Relaxed structures: Sb3Mo on amorphous SiO2

The learned potential PET-MAD made the oxide and the electrode by melting and quenching. DFT then relaxed the atoms toward forces of 0.1 eV/Å.

A periodic stack of oxide and electrode (Mo12O68Sb35Si34), relaxed in r2SCAN:
149
Lattice="10.5 0 0 0 10.5 0 0 0 27.0109" pbc="T T T"
O 6.908 7.305 0.091
O 5.35 5.157 0.33
Si 3.548 8.271 0.417
Si 5.228 3.602 0.752
O 6.742 3.044 0.89
O 9.405 3.746 0.87
Si 0.286 4.623 0.953
O 7.183 9.841 0.983
Si 5.9 6.5 1.05
O 1.614 3.748 1.261
O 4.647 7.487 1.314
O 2.824 9.352 1.361
Si 8.173 3.029 1.661
O 2.545 1.433 1.925
O 8.572 1.479 1.871
O 4.24 3.506 2.042
Si 7.97 0.019 2.22
Si 2.691 3.012 2.216
O 0.051 5.679 2.156
O 6.738 6.082 2.373
O 9.179 9.502 2.543
Si 2.562 10.432 2.517
O 7.875 3.77 3.081
O 1.155 10.088 3.204
O 6.976 0.195 3.482
Si 7.412 5.243 3.588
Si 10.346 9.277 3.632
Si 10.345 6.16 3.684
O 3.709 10.389 3.658
O 2.357 3.381 3.75
O 0.184 7.725 3.772
O 8.786 5.939 4.124
O 4.831 7.402 4.318
O 0.94 5.436 4.639
O 0.031 1.865 4.703
O 6.248 5.13 4.733
Si 2.153 4.421 4.97
Si 6.721 0.244 5.078
O 9.81 9.838 5.054
Si 3.844 0.247 5.231
Si 4.956 6.005 5.202
O 3.576 5.155 5.275
O 5.301 0.993 5.395
Si 9.607 0.835 5.631
O 6.531 9.196 5.59
O 2.552 1.072 5.724
Si 5.174 8.297 5.678
O 7.996 1.006 5.78
Si 1.191 1.938 5.916
O 3.971 9.332 6.043
O 1.66 3.464 6.204
O 5.273 6.908 6.572
O 0.104 1.159 6.925
Sb 10.35 8.175 7.896
Sb 2.988 7.419 9.324
Sb 10.335 5.723 9.357
Sb 1.918 0.334 9.549
Sb 9.144 2.728 9.715
Sb 2.513 4.505 9.726
Sb 6.335 3.011 9.887
Sb 8.434 8.869 9.898
Sb 6.869 5.863 10.191
Mo 0.68 8.341 10.577
Sb 10.087 0.405 11.265
Sb 4.76 7.774 11.573
Mo 1.721 6.361 11.718
Mo 9.101 6.572 11.672
Sb 3.472 1.252 11.817
Mo 7.883 3.92 12.106
Sb 6.591 1.459 12.497
Sb 0.024 4.41 12.564
Sb 2.2 9.096 12.75
Sb 3.913 4.315 12.785
Mo 6.262 5.904 13.003
Sb 7.855 8.202 13.48
Mo 0.184 7.304 13.746
Mo 3.379 6.943 13.908
Sb 1.917 2.231 14.288
Mo 6.263 3.641 14.355
Sb 8.826 2.615 14.451
Mo 8.717 5.564 14.473
Mo 1.683 5.095 14.613
Sb 0.023 10.143 14.682
Sb 4.604 1.453 15.288
Sb 4.765 8.905 15.261
Mo 6.423 6.644 15.429
Sb 4.276 4.937 15.857
Mo 9.107 8.02 15.907
Sb 1.704 7.506 16.194
Sb 7.583 10.364 16.352
Sb 7.368 4.302 16.829
Sb 10.153 5.594 16.835
Sb 1.378 3.271 17.034
Sb 0.128 9.822 17.555
Sb 4.612 7.628 17.818
Sb 3.984 1.01 18.076
Sb 7.525 7.326 18.08
Sb 8.85 1.661 18.187
Sb 3.844 3.859 18.533
Sb 6.551 10.432 19.033
O 0.19 7.495 19.876
O 1.001 2.106 20.495
O 0.481 4.873 20.69
O 1.749 9.858 20.853
Si 0.682 8.601 21.021
Si 10.482 6.36 21.091
Si 0.369 3.379 21.336
Si 1.623 0.905 21.452
O 9.799 9.293 21.518
O 9.321 3.054 21.57
O 8.975 6.253 21.71
O 2.953 1.642 22.068
O 0.934 7.325 22.079
O 6.751 2.905 22.174
O 3.804 6.954 22.298
O 8.38 0.697 22.442
O 6.608 7.414 22.424
Si 8.242 2.288 22.476
O 0.555 0.743 22.674
Si 9.71 10.338 22.739
O 1.179 3.443 22.75
O 3.595 4.342 22.751
Si 7.907 6.54 22.906
Si 2.716 2.987 23.008
Si 5.136 7.505 23.113
O 7.243 5.201 23.492
Si 3.541 5.801 23.48
Si 6.86 3.667 23.65
O 4.893 9.009 23.642
O 8.237 2.841 24.034
O 8.67 7.263 24.125
O 9.704 9.666 24.181
O 4.888 6.348 24.287
O 3.065 2.538 24.516
O 2.301 5.826 24.524
O 5.602 3.361 24.574
O 4.977 0.787 24.919
Si 9.613 8.265 24.965
Si 5.175 9.703 25.075
Si 4.527 2.302 25.166
O 0.571 7.646 25.186
O 6.703 9.384 25.478
Si 1.507 6.488 25.788
O 4.195 9.095 26.198
O 9.002 8.612 26.422
O 0.588 5.391 26.565
O 4.441 2.663 26.719
O 2.522 7.165 26.848
Si 7.445 8.792 26.787

A periodic stack of oxide and electrode (Mo12O68Sb35Si34), relaxed in r2SCAN:
149
Lattice="10.5 0 0 0 10.5 0 0 0 28.0145" pbc="T T T"
O 4.992 2.105 0.097
O 7.98 8.988 0.727
Si 9.383 8.174 0.833
Si 6.487 9.493 1.036
O 2.904 0.894 1.08
O 10.338 9.267 1.504
Si 5.561 1.929 1.594
O 6.337 0.512 1.689
O 9.61 6.819 1.733
O 6 8.343 2.042
O 6.194 3.354 2.159
O 0.752 0.967 2.293
O 3.923 4.986 2.446
O 1.742 6.633 2.361
Si 2.345 1.3 2.582
O 4.254 2.211 2.659
Si 10.291 10.289 2.73
Si 0.199 6.252 2.815
Si 4.819 3.761 3.013
O 0.145 4.641 3.006
O 8.827 0.376 3.211
Si 3.103 6.227 3.16
O 1.934 2.741 3.306
O 4.141 7.426 3.451
Si 5.665 7.959 3.544
O 2.899 0.174 3.651
Si 0.583 3.396 3.962
O 0.377 9.533 4.034
O 9.704 2.581 4.253
O 6.641 6.866 4.29
O 10.318 6.863 4.265
O 5.881 9.312 4.424
Si 8.745 1.304 4.568
O 5.038 4.031 4.569
O 2.585 5.81 4.613
O 7.197 1.706 4.974
Si 3.187 0.147 5.248
O 4.317 1.342 5.402
O 1.138 3.808 5.446
Si 0.279 9.943 5.593
O 9.498 0.452 5.761
Si 2.025 5.073 5.918
Si 6.977 6.719 5.898
Si 10.183 6.995 5.865
O 1.705 0.175 5.973
Si 5.857 1.57 5.957
Si 5.565 9.321 6.029
O 3.926 9.371 5.992
Si 5.011 4.306 6.174
O 8.591 6.623 6.193
O 10.49 8.527 6.35
O 6.112 5.464 6.468
O 0.877 6.081 6.57
O 6.301 8.02 6.641
O 6.141 0.165 6.743
O 3.462 4.648 6.66
O 5.654 2.941 6.816
Sb 0.971 3.293 9.29
Sb 2.846 7.963 9.252
Sb 10.119 7.732 9.644
Sb 0.041 0.196 9.662
Sb 3.43 0.187 10.111
Sb 9.072 4.356 10.21
Sb 6.295 9.302 10.151
Sb 7.964 1.455 10.257
Sb 5.161 6.586 10.394
Sb 2.937 4.044 11.114
Mo 1.378 8.957 11.601
Mo 4.056 8.613 11.922
Sb 9.056 7.905 12.297
Sb 2.247 6.58 12.38
Sb 4.577 0.603 12.984
Mo 6.752 9.008 13.01
Sb 7.746 1.102 13.074
Sb 9.485 4.284 13.067
Sb 6.31 4.975 13.091
Sb 0.637 0.479 13.233
Sb 1.953 3.691 13.879
Mo 0.523 8.169 14.255
Mo 2.869 9.262 14.341
Mo 8.222 6.355 14.509
Sb 5.061 7.549 14.506
Mo 7.589 3.305 14.829
Mo 2.505 6.228 15.008
Mo 2.699 1.266 15.059
Sb 8.429 9.177 15.246
Sb 5.056 2.813 15.512
Sb 0.04 5.783 15.749
Sb 9.935 2.338 15.844
Mo 0.505 10.21 15.839
Mo 5.893 5.426 15.99
Sb 4.523 10.188 16.595
Sb 2.405 8.164 16.938
Sb 7.331 1.81 17.219
Mo 8.643 4.475 17.184
Sb 3.265 4.778 17.17
Sb 7.689 7.062 17.27
Sb 2.34 1.142 17.829
Sb 4.966 6.784 18.419
Sb 0.235 9.445 18.358
Sb 6.168 4.171 18.608
Sb 0.298 5.679 18.931
Sb 10.156 2.962 19.148
Sb 8.489 4.908 20.311
O 8.932 9.929 20.547
Si 0.117 9.438 21.046
O 1.669 8.783 21.169
O 7.073 8.088 21.298
O 0.546 0.486 21.394
O 4.388 8.525 21.738
O 2.819 6.499 21.796
Si 8.289 9.089 21.774
O 5.39 6.074 21.988
Si 5.739 7.673 22.135
Si 2.81 8.109 22.061
O 9.791 8.466 22.15
O 1.2 2.762 22.426
O 3.453 4.138 22.62
Si 3.945 5.672 22.633
Si 0.698 1.262 22.769
O 7.693 9.847 23.104
Si 2.049 3.771 23.359
O 1.174 5.1 23.736
O 6.094 7.927 23.701
O 2.574 8.31 23.668
O 9.883 1.176 23.779
O 1.632 0.479 23.893
O 4.001 6.199 24.178
Si 6.972 9.114 24.368
O 2.377 3.042 24.76
Si 0.353 0.49 24.945
Si 3.183 7.419 24.889
O 10.07 6.746 25.068
Si 0.826 5.721 25.212
O 5.95 10.052 25.216
O 8.08 8.476 25.364
O 10.463 9.519 25.472
O 2.03 6.674 25.754
Si 9.611 8.151 25.769
O 4.033 8.35 25.894
O 0.562 1.614 26.111
Si 1.49 2.969 26.114
O 0.675 4.396 26.192
Si 4.812 9.697 26.333
O 3.739 0.402 26.578
O 2.559 2.755 27.303
O 9.777 7.822 27.339
Si 3.51 1.521 27.737
O 5.578 9.443 27.732
